Relaxed structures from a DFT study of the reaction OH* → H* + O* on Rh(111) precovered with 9.9 O per nm²

They can include metastable forms and reference structures, such as a clean host or a free molecule. Learned potentials proposed many of the starting structures, and made any amorphous part.

A slab (O10Rh64), relaxed in rev-vdW-DF2 with the first 32 atoms held:
74
Lattice="10.7803 0 0 -5.3901 9.336 0 0 0 22.5" pbc="T T F"
Rh 0 1.556 6
Rh 2.695 1.556 6
Rh 5.39 1.556 6
Rh 8.085 1.556 6
Rh -1.347 3.89 6
Rh 1.347 3.89 6
Rh 4.043 3.89 6
Rh 6.738 3.89 6
Rh -2.695 6.224 6
Rh 0 6.224 6
Rh 2.695 6.224 6
Rh 5.39 6.224 6
Rh -4.043 8.558 6
Rh -1.348 8.558 6
Rh 1.348 8.558 6
Rh 4.043 8.558 6
Rh 1.347 0.778 8.2
Rh 4.043 0.778 8.2
Rh 6.738 0.778 8.2
Rh 9.433 0.778 8.2
Rh 0 3.112 8.2
Rh 2.695 3.112 8.2
Rh 5.39 3.112 8.2
Rh 8.085 3.112 8.2
Rh -1.347 5.446 8.2
Rh 1.347 5.446 8.2
Rh 4.043 5.446 8.2
Rh 6.738 5.446 8.2
Rh -2.695 7.78 8.2
Rh 0 7.78 8.2
Rh 2.695 7.78 8.2
Rh 5.39 7.78 8.2
Rh 1.341 2.34 10.33
Rh 6.743 2.339 10.327
Rh -1.349 7.002 10.341
Rh 4.039 7.001 10.336
Rh 2.701 0.002 10.395
Rh 5.387 0.003 10.401
Rh -1.344 2.327 10.358
Rh 4.045 2.328 10.396
Rh 0.013 4.671 10.374
Rh 2.699 4.675 10.384
Rh 5.39 4.674 10.379
Rh 8.077 4.67 10.377
Rh -4.034 6.997 10.397
Rh 1.341 7 10.4
Rh 2.7 9.325 10.373
Rh 5.388 9.324 10.375
Rh -1.355 3.817 12.548
Rh -0.078 1.603 12.57
Rh 8.155 1.601 12.574
Rh 1.317 3.892 12.573
Rh 6.755 3.891 12.565
Rh 4.038 8.583 12.648
Rh 2.678 1.564 12.659
Rh 5.401 1.567 12.653
Rh 4.034 3.869 12.722
Rh -2.717 6.136 12.673
Rh -0.001 6.145 12.676
Rh 2.649 6.208 12.657
Rh 5.413 6.213 12.658
Rh -4.058 8.572 12.7
Rh -1.351 8.584 12.661
Rh 1.346 8.576 12.702
O 1.224 0.878 13.833
O 6.852 0.881 13.837
O -2.678 7.742 13.846
O 2.566 3.136 13.868
O 5.51 3.14 13.865
O -1.356 5.252 13.874
O 4.034 5.456 13.851
O -0.026 7.748 13.857
O 2.701 7.777 13.855
O 5.372 7.78 13.861
